Relaxed structures from a DFT study of these cases:
- Cl on S's site with added H near the interface of amorphous HfO2 on monolayer MoS2
- Cl on S's site near the interface of amorphous HfO2 on monolayer MoS2

They can include metastable forms and reference structures, such as a clean host or a free molecule. Learned potentials proposed many of the starting structures, and made any amorphous part.

A periodic cell (ClH9Hf46Mo16O96S31, charge -3, net moment 1 μB), relaxed in r2SCAN+rVV10:
199
Lattice="12.6898 0 0 0 10.9897 0 0 0 19.6023" pbc="T T T"
S 7.768 1.186 1.416
S 6.161 3.956 1.436
S 4.568 1.183 1.481
S 10.982 1.203 1.522
S 2.971 3.948 1.509
S 9.375 3.936 1.467
S 12.556 3.932 1.507
S 1.431 6.707 1.51
S 4.544 6.717 1.544
S 7.757 6.69 1.468
S 10.957 6.691 1.475
S 6.171 9.399 1.492
S 9.373 9.457 1.514
S 12.556 9.456 1.512
S 1.496 1.152 1.607
S 3.019 9.524 1.597
Mo 6.177 0.266 2.956
Mo 9.343 0.305 3.029
Mo 4.586 3.026 2.966
Mo 7.75 3.025 2.99
Mo 6.176 5.767 3.026
Mo 9.346 5.772 3.015
Mo 7.765 8.506 3.037
Mo 10.959 8.519 3.04
Mo 12.515 0.26 3.106
Mo 1.431 3.027 3.102
Mo 10.945 3.046 3.057
Mo 2.995 5.768 3.079
Mo 12.535 5.775 3.051
Mo 1.409 8.509 3.085
Mo 4.602 8.526 3.097
Mo 3.135 0.344 3.219
S 7.697 1.208 4.55
S 10.888 1.22 4.631
S 3.057 3.908 4.631
S 6.161 3.893 4.558
S 9.317 3.948 4.574
S 12.52 3.967 4.621
S 1.417 6.672 4.641
S 4.614 6.666 4.619
S 7.764 6.673 4.585
S 10.916 6.679 4.58
S 9.346 9.436 4.568
S 12.523 9.411 4.623
S 6.198 9.465 4.608
S 1.395 1.191 4.666
S 3.001 9.395 4.664
Cl 4.347 0.942 5.393
H 8.967 10.273 6.639
H 11.424 7.458 6.803
H 7.432 2.551 7.089
O 2.434 2.137 7.301
O 12.163 2.596 7.296
H 6.253 5.536 7.324
O 11.941 10.679 7.269
O 12.205 7.557 7.364
O 9.182 10.88 7.358
Hf 10.782 1.276 7.529
H 8.547 2.747 7.632
O 1.52 4.831 7.611
O 6.614 6.403 7.564
O 3.559 6.763 7.56
O 5.154 4.037 7.681
O 4.279 9.797 7.87
O 1.867 9.767 7.986
O 9.47 2.877 8.069
Hf 3 0.509 8.247
Hf 3.484 4.896 8.215
O 5.008 1.116 8.342
Hf 1.027 2.921 8.399
O 11.088 5.069 8.414
Hf 12.61 9.332 8.438
O 7.525 9.069 8.454
Hf 6.239 2.684 8.573
Hf 0.111 5.921 8.591
Hf 3.241 8.261 8.719
Hf 5.934 10.275 8.872
Hf 7.171 7.156 9.231
O 1.29 7.564 9.157
O 7.432 0.741 9.261
O 1.009 1.153 9.313
O 9.051 6.444 9.403
O 10.654 8.86 9.392
Hf 9.086 10.147 9.376
O 10.54 0.698 9.46
O 7.442 4.337 9.48
Hf 9.581 4.393 9.535
O 3.022 3.323 9.57
O 5.266 8.131 9.635
O 0.722 4.346 10.039
O 3.559 5.756 10.091
O 3.115 0.165 10.285
O 0.408 9.751 10.402
O 12.137 6.608 10.464
O 5.877 2.602 10.594
O 11.159 3.244 10.565
O 8.399 8.602 10.823
O 5.757 10.633 10.806
Hf 10.153 7.382 10.913
O 3.047 8.332 10.888
O 6.519 6.268 11.032
O 8.564 2.728 11.064
Hf 1.142 0.563 11.202
Hf 0.843 7.97 11.229
O 8.866 0.005 11.294
Hf 10.301 1.626 11.288
Hf 7.082 1.151 11.378
Hf 2.755 4.148 11.354
O 10.209 5.376 11.388
Hf 4.619 6.924 11.377
Hf 6.82 4.218 11.487
Hf 12.136 4.762 11.647
Hf 3.997 10.183 11.818
O 1.437 5.659 11.998
O 1.743 2.389 12.075
O 11.576 8.32 12.123
O 12.028 0.834 12.213
O 4.803 4.566 12.165
O 5.278 8.639 12.465
O 2.052 10.33 12.523
Hf 8.224 9.386 12.733
O 6.791 2.533 13.038
O 8.136 4.77 13.017
O 9.232 7.471 12.974
O 4.477 0.599 13.082
O 1.436 8.003 13.103
O 7.125 10.986 13.16
O 9.796 1.775 13.291
O 3.719 6.699 13.254
O 12.284 3.684 13.375
O 9.916 9.919 13.513
O 2.735 4.142 13.625
O 12.156 6.257 13.701
Hf 1.745 6.186 14.034
Hf 11.012 8.039 14.048
Hf 11.152 0.446 14.132
Hf 1.298 2.696 14.128
Hf 8.499 3.097 14.245
O 5.992 6.096 14.192
Hf 5.856 0.971 14.414
Hf 4.59 4.617 14.4
Hf 8.035 6.37 14.379
Hf 5.052 7.926 14.353
O 7.205 8.424 14.413
Hf 1.571 9.559 14.416
O 12.219 9.677 14.552
O 1.682 0.641 14.671
O 3.517 9.179 14.866
O 4.751 2.625 15.061
O 9.978 6.278 15.139
Hf 11.532 4.873 15.2
O 12.42 1.858 15.335
O 0.903 4.651 15.329
O 1.323 7.631 15.435
O 7.505 1.876 15.518
O 10.155 3.365 15.451
O 7.798 4.615 15.483
O 3.356 5.843 15.525
O 5.696 10.338 15.607
O 10.16 0.629 15.804
O 9.911 8.806 15.871
O 2.246 2.701 16.088
O 5.224 7.88 16.391
O 11.962 6.608 16.491
O 7.837 7.01 16.468
O 5.283 4.598 16.551
Hf 7.073 8.975 16.613
Hf 1.269 0.824 16.718
O 1.613 9.778 16.675
Hf 3.874 9.608 16.864
Hf 11.205 2.175 17.031
Hf 4.226 2.585 17.039
Hf 10.141 7.212 17.119
O 8.063 10.623 17.127
O 3.339 0.635 17.245
O 11.816 4.158 17.166
Hf 1.214 4.081 17.297
Hf 7.201 5.146 17.312
Hf 0.797 7.82 17.295
O 12.056 0.219 17.389
Hf 10.239 10.281 17.352
Hf 7.731 1.637 17.489
Hf 3.795 6.083 17.463
O 5.779 1.672 17.847
O 3.038 8.007 17.808
O 1.61 6.013 17.867
O 11.559 8.58 17.936
O 0.544 2.302 18.003
O 3.245 4.095 18.026
O 7.841 3.512 18.104
O 5.623 9.592 18.118
O 9.735 1.351 18.177
O 9.165 5.726 18.197
O 8.883 8.601 18.223
O 5.684 6.129 18.48
H 5.796 10.45 18.533
H 9.53 4.984 18.696
H 5.829 6.708 19.238
H 8.787 8.545 19.184

A periodic cell (ClH9Hf46Mo16O96S31, charge -3, net moment 1 μB), relaxed in r2SCAN+rVV10:
199
Lattice="12.6898 0 0 0 10.9897 0 0 0 19.6023" pbc="T T T"
S 4.14 1.003 1.313
S 7.378 1.05 1.295
S 5.755 3.785 1.334
S 0.936 1.011 1.422
S 2.498 3.768 1.361
S 0.95 6.528 1.422
S 4.122 6.512 1.389
S 5.771 9.224 1.404
S 2.557 9.268 1.38
S 8.957 3.797 1.474
S 12.061 3.78 1.458
S 7.38 6.542 1.456
S 10.516 6.541 1.476
S 12.082 9.301 1.491
S 10.518 1.029 1.551
S 8.957 9.329 1.558
Mo 5.776 0.148 2.821
Mo 4.126 2.836 2.825
Mo 2.567 0.148 2.897
Mo 7.304 2.833 2.936
Mo 2.554 5.586 2.941
Mo 5.734 5.593 2.929
Mo 4.157 8.357 2.941
Mo 8.803 0.239 3.045
Mo 0.984 2.85 2.985
Mo 8.924 5.623 3.031
Mo 12.092 5.613 3.019
Mo 0.998 8.348 2.981
Mo 7.317 8.359 3.01
Mo 12.129 0.104 3.068
Mo 10.511 2.89 3.057
Mo 10.557 8.326 3.059
S 2.632 3.714 4.483
S 5.667 3.707 4.452
S 1.03 6.511 4.545
S 4.154 6.507 4.478
S 7.28 6.514 4.537
S 2.605 9.303 4.484
S 5.703 9.353 4.478
S 1.077 1.042 4.556
S 7.144 1.081 4.572
S 10.493 1.06 4.641
S 8.853 3.775 4.564
S 12.129 3.796 4.569
S 10.514 6.506 4.618
S 8.9 9.312 4.558
S 12.153 9.256 4.581
Cl 3.987 0.725 5.831
H 8.978 10.163 6.629
H 11.463 7.55 6.778
H 9.027 3.517 7.11
H 5.178 1.266 7.205
O 12.025 10.755 7.251
Hf 10.79 1.23 7.373
O 12.101 2.637 7.413
H 6.32 5.604 7.355
O 12.221 7.625 7.375
O 9.243 10.758 7.35
O 2.665 2.491 7.521
O 6.81 6.405 7.594
O 1.608 4.895 7.689
O 3.741 6.593 7.766
O 8.98 2.994 7.935
O 5.462 3.941 7.888
O 1.965 9.843 7.917
O 4.386 9.886 8.016
Hf 3.036 0.597 8.196
O 5.393 1.231 8.183
Hf 3.636 4.642 8.316
O 11.122 5.072 8.364
Hf 0.041 9.388 8.406
Hf 1.012 3.022 8.471
O 7.668 9.019 8.532
Hf 0.171 5.975 8.58
Hf 3.342 8.26 8.645
Hf 6.853 2.804 8.707
Hf 6.112 10.242 8.875
O 1.375 7.633 9.092
O 1.125 1.167 9.234
O 7.593 0.761 9.256
O 10.513 0.843 9.35
Hf 7.313 7.061 9.314
O 9.262 6.556 9.448
Hf 9.21 10.152 9.388
O 10.827 8.964 9.456
Hf 9.737 4.518 9.636
O 7.583 4.617 9.617
O 5.435 8.137 9.616
O 3.016 3.323 9.794
O 0.642 4.423 9.968
O 3.86 5.616 10.234
O 3.28 0.296 10.253
O 0.566 9.831 10.362
O 6.086 2.662 10.528
O 12.287 6.685 10.489
O 11.238 3.312 10.61
O 3.163 8.397 10.759
O 5.908 10.669 10.783
O 8.666 2.759 10.916
O 8.557 8.645 10.889
Hf 10.328 7.476 10.982
Hf 1.309 0.659 11.166
O 6.619 6.335 11.204
Hf 0.979 8.074 11.202
O 8.991 0.049 11.309
Hf 10.43 1.652 11.251
Hf 4.73 7.085 11.316
Hf 7.223 1.163 11.417
O 10.363 5.457 11.42
Hf 3.092 4.159 11.568
Hf 6.96 4.269 11.623
Hf 12.304 4.815 11.696
Hf 4.136 10.327 11.826
O 1.613 5.566 12.027
O 12.161 0.874 12.14
O 1.899 2.412 12.153
O 11.764 8.408 12.158
O 5.041 4.318 12.389
O 5.304 8.745 12.508
O 2.185 10.386 12.482
Hf 8.386 9.42 12.784
O 4.681 0.763 13.01
O 7.03 2.533 13.035
O 9.421 7.518 13.023
O 8.335 4.783 13.059
O 1.651 8.025 13.053
O 7.255 0.007 13.183
O 9.933 1.843 13.246
O 3.883 6.643 13.162
O 12.43 3.71 13.413
O 10.082 9.973 13.519
O 12.311 6.288 13.681
O 2.9 4.165 13.762
Hf 1.911 6.22 14.041
Hf 11.304 0.516 14.107
Hf 11.19 8.083 14.096
Hf 1.448 2.725 14.178
O 6.153 6.098 14.229
Hf 8.669 3.121 14.326
Hf 8.189 6.412 14.414
Hf 5.149 7.89 14.356
O 7.316 8.441 14.396
Hf 1.722 9.598 14.4
Hf 6.022 1.021 14.454
Hf 4.765 4.627 14.52
O 12.38 9.754 14.535
O 1.855 0.675 14.68
O 3.659 9.21 14.86
O 4.901 2.626 15.14
Hf 11.694 4.915 15.215
O 10.126 6.288 15.161
O 12.572 1.877 15.348
O 1.063 4.717 15.372
O 1.42 7.687 15.396
O 10.325 3.389 15.467
O 7.929 4.652 15.515
O 3.564 6.021 15.517
O 7.638 1.91 15.569
O 5.817 10.417 15.62
O 10.317 0.665 15.774
O 10.08 8.822 15.848
O 2.371 2.731 16.136
O 5.379 7.953 16.374
O 12.103 6.661 16.472
O 7.992 7.058 16.474
O 5.407 4.637 16.593
Hf 7.206 9.016 16.614
Hf 1.394 0.85 16.734
O 1.745 9.811 16.651
Hf 4.021 9.657 16.859
Hf 11.346 2.213 17.05
Hf 4.339 2.591 17.11
Hf 10.285 7.246 17.142
O 8.214 10.664 17.067
O 11.953 4.206 17.179
O 3.453 0.66 17.273
Hf 1.347 4.121 17.345
Hf 7.332 5.193 17.346
Hf 0.938 7.873 17.287
Hf 10.377 10.319 17.325
O 12.187 0.251 17.395
Hf 3.924 6.14 17.515
Hf 7.833 1.647 17.575
O 3.176 8.062 17.78
O 5.881 1.677 17.892
O 1.75 6.07 17.856
O 11.713 8.617 17.912
O 0.656 2.333 18.011
O 3.375 4.15 18.041
O 7.933 3.538 18.104
O 5.781 9.635 18.099
O 9.86 1.388 18.152
O 9.291 5.745 18.188
O 9.055 8.667 18.213
O 5.818 6.232 18.466
H 5.941 10.451 18.596
H 9.65 5.053 18.758
H 8.956 8.713 19.188
H 6.002 6.732 19.274

A periodic cell (ClH9Hf46Mo16O96S31, charge -2), relaxed in r2SCAN+rVV10:
199
Lattice="12.6898 0 0 0 10.9897 0 0 0 19.6023" pbc="T T T"
S 6.721 1.401 1.327
S 3.488 1.424 1.385
S 5.175 4.13 1.427
S 6.743 6.905 1.441
S 5.106 9.622 1.42
S 0.357 1.428 1.511
S 9.956 1.45 1.479
S 1.944 4.165 1.488
S 8.343 4.162 1.465
S 11.508 4.189 1.495
S 0.373 6.935 1.484
S 3.522 6.906 1.461
S 9.9 6.93 1.479
S 1.944 9.676 1.463
S 8.309 9.747 1.476
S 11.479 9.7 1.494
Mo 5.116 0.502 2.836
Mo 6.803 3.144 2.948
Mo 1.963 0.516 3.023
Mo 8.305 0.701 2.957
Mo 3.569 3.226 2.984
Mo 1.97 5.998 3.033
Mo 5.152 5.981 2.977
Mo 8.306 5.995 3.022
Mo 11.487 6.023 3.048
Mo 3.544 8.749 3.004
Mo 6.678 8.75 2.975
Mo 0.378 8.761 3.037
Mo 9.889 8.774 3.016
Mo 11.479 0.519 3.081
Mo 0.386 3.26 3.069
Mo 9.93 3.268 3.054
S 3.657 1.4 4.517
S 5.209 4.093 4.5
S 6.706 6.926 4.54
S 5.156 9.754 4.519
S 8.225 9.788 4.471
S 0.394 1.421 4.615
S 8.283 4.109 4.585
S 2.03 4.159 4.588
S 11.495 4.207 4.616
S 0.403 6.925 4.596
S 3.591 6.906 4.558
S 9.861 6.942 4.585
S 11.469 9.646 4.585
S 1.983 9.673 4.582
S 9.809 1.464 4.657
Cl 6.437 1.619 6.318
H 8.143 10.191 6.64
H 10.677 7.376 6.814
H 8.432 3.381 7.21
H 4.401 1.21 7.277
O 1.749 1.966 7.262
H 5.587 5.457 7.329
O 11.306 10.713 7.335
O 11.352 2.583 7.391
O 11.461 7.48 7.375
O 8.598 10.613 7.382
Hf 10.031 1.177 7.483
O 0.905 4.736 7.635
O 6.009 6.302 7.553
O 2.957 6.589 7.641
O 4.66 3.877 7.846
O 3.567 9.786 7.866
O 1.162 9.683 7.977
O 8.412 2.896 8.056
O 4.341 1.114 8.249
Hf 2.916 4.701 8.284
Hf 2.209 0.412 8.358
Hf 0.334 2.851 8.354
O 10.357 4.995 8.38
Hf 11.896 9.245 8.425
O 6.851 8.935 8.491
Hf 6.071 2.68 8.58
Hf 12.122 5.811 8.584
Hf 2.552 8.167 8.655
Hf 5.271 10.128 8.848
O 0.613 7.468 9.109
O 6.75 0.617 9.239
O 0.328 1.093 9.325
Hf 6.515 6.984 9.268
O 9.737 0.711 9.415
O 8.442 6.435 9.438
O 10.014 8.834 9.449
Hf 8.395 10.039 9.392
O 6.806 4.444 9.542
O 2.283 3.195 9.596
Hf 8.952 4.407 9.626
O 4.605 8.06 9.58
O 12.614 4.25 9.953
O 2.983 5.564 10.159
O 2.437 0.16 10.349
O 12.44 9.683 10.368
O 5.282 2.529 10.457
O 11.488 6.543 10.462
O 10.44 3.19 10.612
O 2.368 8.28 10.791
O 5.036 10.558 10.756
O 7.733 8.522 10.862
O 7.853 2.639 10.961
Hf 9.518 7.349 10.97
O 5.796 6.196 11.1
Hf 0.441 0.506 11.225
Hf 0.181 7.918 11.203
Hf 9.592 1.554 11.289
Hf 3.922 6.946 11.325
O 8.159 10.924 11.308
Hf 6.373 1.046 11.377
Hf 2.203 4.005 11.436
O 9.569 5.342 11.428
Hf 6.126 4.126 11.543
Hf 11.504 4.679 11.664
Hf 3.314 10.166 11.877
O 0.805 5.471 11.985
O 1.075 2.298 12.103
O 11.324 0.748 12.19
O 10.949 8.262 12.151
O 4.165 4.252 12.262
O 4.549 8.596 12.484
O 1.351 10.234 12.511
Hf 7.554 9.301 12.761
O 6.159 2.421 13.012
O 7.484 4.665 13.019
O 8.587 7.395 12.999
O 3.823 0.618 13.05
O 0.817 7.889 13.064
O 3.063 6.552 13.16
O 6.408 10.871 13.154
O 9.1 1.701 13.279
O 11.619 3.587 13.389
O 9.249 9.838 13.518
O 2.072 4.039 13.684
O 11.502 6.161 13.68
Hf 1.087 6.082 14.02
Hf 10.47 0.37 14.133
Hf 10.355 7.948 14.084
Hf 0.627 2.602 14.157
O 5.327 5.967 14.181
Hf 7.83 3.01 14.286
Hf 4.345 7.768 14.346
Hf 5.201 0.891 14.442
Hf 3.934 4.491 14.447
Hf 7.365 6.281 14.386
O 6.5 8.316 14.392
Hf 0.891 9.455 14.411
O 11.546 9.604 14.552
O 1.011 0.545 14.67
O 2.849 9.093 14.833
O 4.08 2.512 15.108
O 9.305 6.174 15.141
Hf 10.868 4.786 15.196
O 11.743 1.763 15.343
O 0.241 4.574 15.346
O 0.636 7.541 15.405
O 6.819 1.789 15.544
O 9.488 3.273 15.451
O 7.111 4.532 15.494
O 2.731 5.842 15.488
O 5.007 10.28 15.621
O 9.481 0.54 15.797
O 9.241 8.707 15.866
O 1.557 2.603 16.111
O 4.551 7.799 16.363
O 11.285 6.54 16.456
O 7.163 6.929 16.46
O 4.59 4.515 16.564
Hf 6.392 8.888 16.6
O 0.931 9.684 16.649
Hf 0.575 0.726 16.72
Hf 3.201 9.525 16.842
Hf 10.52 2.091 17.039
Hf 3.529 2.475 17.08
Hf 9.467 7.121 17.132
O 7.38 10.537 17.108
O 11.132 4.083 17.163
O 2.641 0.534 17.265
Hf 0.527 3.994 17.315
Hf 6.508 5.074 17.323
Hf 0.119 7.738 17.282
O 11.369 0.129 17.394
Hf 9.552 10.195 17.352
Hf 7.027 1.544 17.542
Hf 3.11 6.007 17.468
O 2.359 7.929 17.78
O 5.075 1.564 17.879
O 0.932 5.935 17.86
O 10.894 8.486 17.929
O 12.532 2.215 18.003
O 2.557 4.014 18.03
O 7.133 3.432 18.099
O 4.954 9.463 18.095
O 9.042 1.26 18.168
O 8.462 5.649 18.199
O 8.229 8.524 18.224
O 4.983 6.075 18.479
H 5.133 10.288 18.569
H 8.809 4.935 18.75
H 5.157 6.648 19.237
H 8.112 8.527 19.186

A periodic cell (ClH9Hf46Mo16O96S31, charge -2), relaxed in r2SCAN+rVV10:
199
Lattice="12.6898 0 0 0 10.9897 0 0 0 19.6023" pbc="T T T"
S 4.129 0.944 1.294
S 0.937 0.948 1.442
S 7.383 0.974 1.361
S 2.47 3.734 1.354
S 5.69 3.7 1.364
S 12.018 3.755 1.441
S 0.921 6.504 1.43
S 4.085 6.457 1.397
S 5.731 9.13 1.395
S 2.522 9.281 1.437
S 10.497 0.987 1.538
S 8.909 3.748 1.471
S 7.334 6.463 1.466
S 10.471 6.517 1.499
S 12.04 9.265 1.501
S 8.894 9.24 1.553
Mo 5.74 0.038 2.79
Mo 4.002 2.738 2.842
Mo 7.28 2.784 2.946
Mo 5.685 5.524 2.938
Mo 2.587 0.215 2.965
Mo 0.936 2.821 2.966
Mo 10.472 2.848 3.044
Mo 2.516 5.541 2.95
Mo 8.883 5.564 3.039
Mo 12.061 5.582 3.017
Mo 0.952 8.318 2.995
Mo 4.127 8.298 2.953
Mo 7.276 8.282 3.022
Mo 8.875 0.096 3.054
Mo 12.079 0.08 3.077
Mo 10.485 8.325 3.07
S 5.596 3.622 4.442
S 7.146 0.973 4.503
S 2.556 3.661 4.503
S 4.114 6.451 4.494
S 2.569 9.286 4.491
S 5.663 9.292 4.487
S 1.029 1.043 4.582
S 10.469 1.033 4.635
S 8.822 3.72 4.568
S 12.086 3.762 4.557
S 7.236 6.435 4.55
S 0.992 6.475 4.553
S 10.476 6.475 4.607
S 8.844 9.223 4.595
S 12.105 9.226 4.594
Cl 3.995 0.68 5.803
H 8.978 10.168 6.657
H 11.412 7.553 6.849
H 9.056 3.531 7.126
H 5.194 1.277 7.185
O 12.023 10.756 7.242
Hf 10.804 1.242 7.414
O 12.121 2.644 7.395
H 6.338 5.615 7.372
O 12.216 7.63 7.38
O 9.243 10.789 7.351
O 2.674 2.473 7.499
O 6.829 6.422 7.588
O 1.631 4.905 7.683
O 3.76 6.615 7.754
O 8.999 2.992 7.937
O 5.477 3.958 7.876
O 1.971 9.851 7.907
O 4.395 9.899 8.019
Hf 3.04 0.598 8.2
O 5.413 1.242 8.156
Hf 3.657 4.672 8.318
O 11.131 5.08 8.358
Hf 0.047 9.395 8.409
Hf 1.036 3.028 8.459
O 7.681 9.037 8.525
Hf 0.185 5.978 8.582
Hf 3.352 8.273 8.646
Hf 6.863 2.821 8.709
Hf 6.123 10.255 8.876
O 1.385 7.644 9.082
O 1.13 1.176 9.231
O 7.603 0.778 9.258
Hf 7.326 7.077 9.314
O 10.536 0.848 9.366
O 9.275 6.572 9.447
Hf 9.216 10.164 9.399
O 10.834 8.978 9.452
Hf 9.749 4.534 9.64
O 7.595 4.632 9.61
O 5.449 8.152 9.616
O 3.024 3.338 9.777
O 0.652 4.429 9.96
O 3.286 0.308 10.25
O 3.875 5.63 10.227
O 0.576 9.841 10.359
O 6.09 2.68 10.522
O 12.299 6.696 10.485
O 11.248 3.325 10.61
O 3.172 8.407 10.757
O 5.914 10.688 10.779
O 8.674 2.776 10.917
O 8.566 8.661 10.886
Hf 10.339 7.489 10.982
Hf 1.314 0.671 11.166
O 6.631 6.351 11.201
Hf 0.992 8.084 11.199
O 9.001 0.067 11.311
Hf 10.439 1.672 11.264
Hf 4.742 7.098 11.317
Hf 7.229 1.181 11.415
O 10.376 5.471 11.421
Hf 3.103 4.165 11.56
Hf 6.968 4.287 11.619
Hf 12.319 4.826 11.693
Hf 4.144 10.341 11.824
O 1.629 5.577 12.019
O 12.171 0.887 12.145
O 1.91 2.426 12.146
O 11.777 8.422 12.154
O 5.049 4.34 12.385
O 5.315 8.761 12.504
O 2.193 10.399 12.48
Hf 8.399 9.439 12.782
O 4.685 0.785 13.001
O 7.037 2.554 13.029
O 9.431 7.536 13.02
O 8.343 4.807 13.055
O 1.661 8.037 13.051
O 7.263 0.024 13.177
O 3.895 6.661 13.166
O 9.944 1.859 13.252
O 12.441 3.72 13.41
O 10.095 9.991 13.518
O 12.325 6.299 13.674
O 2.914 4.176 13.755
Hf 1.923 6.231 14.035
Hf 11.318 0.528 14.11
Hf 11.204 8.097 14.089
Hf 1.462 2.737 14.175
O 6.162 6.116 14.235
Hf 8.683 3.149 14.312
Hf 6.026 1.04 14.441
Hf 8.198 6.432 14.412
Hf 5.162 7.91 14.353
O 7.327 8.462 14.394
Hf 1.735 9.612 14.396
Hf 4.776 4.642 14.518
O 12.392 9.767 14.54
O 1.867 0.688 14.68
O 3.672 9.229 14.857
O 4.916 2.644 15.147
Hf 11.707 4.928 15.208
O 10.137 6.304 15.155
O 12.586 1.892 15.351
O 1.074 4.726 15.366
O 1.441 7.699 15.393
O 7.649 1.932 15.547
O 10.334 3.406 15.468
O 7.941 4.672 15.517
O 3.57 6.024 15.52
O 5.833 10.441 15.614
O 10.326 0.685 15.777
O 10.092 8.842 15.845
O 2.389 2.743 16.136
O 5.39 7.979 16.374
O 12.117 6.678 16.458
O 8 7.083 16.473
O 5.415 4.653 16.606
Hf 7.214 9.046 16.6
Hf 1.408 0.863 16.733
O 1.758 9.824 16.652
Hf 4.029 9.666 16.858
Hf 11.36 2.231 17.047
Hf 4.357 2.599 17.115
Hf 10.298 7.259 17.127
O 8.226 10.686 17.082
O 11.965 4.223 17.179
O 3.467 0.674 17.281
Hf 1.359 4.131 17.337
Hf 7.335 5.221 17.342
Hf 0.95 7.885 17.279
Hf 10.391 10.333 17.318
O 12.197 0.268 17.402
Hf 7.858 1.683 17.533
Hf 3.926 6.145 17.512
O 3.189 8.073 17.79
O 5.91 1.678 17.901
O 1.758 6.08 17.86
O 11.728 8.626 17.913
O 0.671 2.348 18.016
O 7.924 3.567 18.116
O 3.385 4.153 18.052
O 5.791 9.681 18.099
O 9.867 1.424 18.157
O 9.304 5.765 18.187
O 9.076 8.682 18.206
O 5.817 6.267 18.471
H 5.944 10.555 18.497
H 9.676 5.037 18.7
H 5.992 6.88 19.197
H 8.965 8.696 19.175
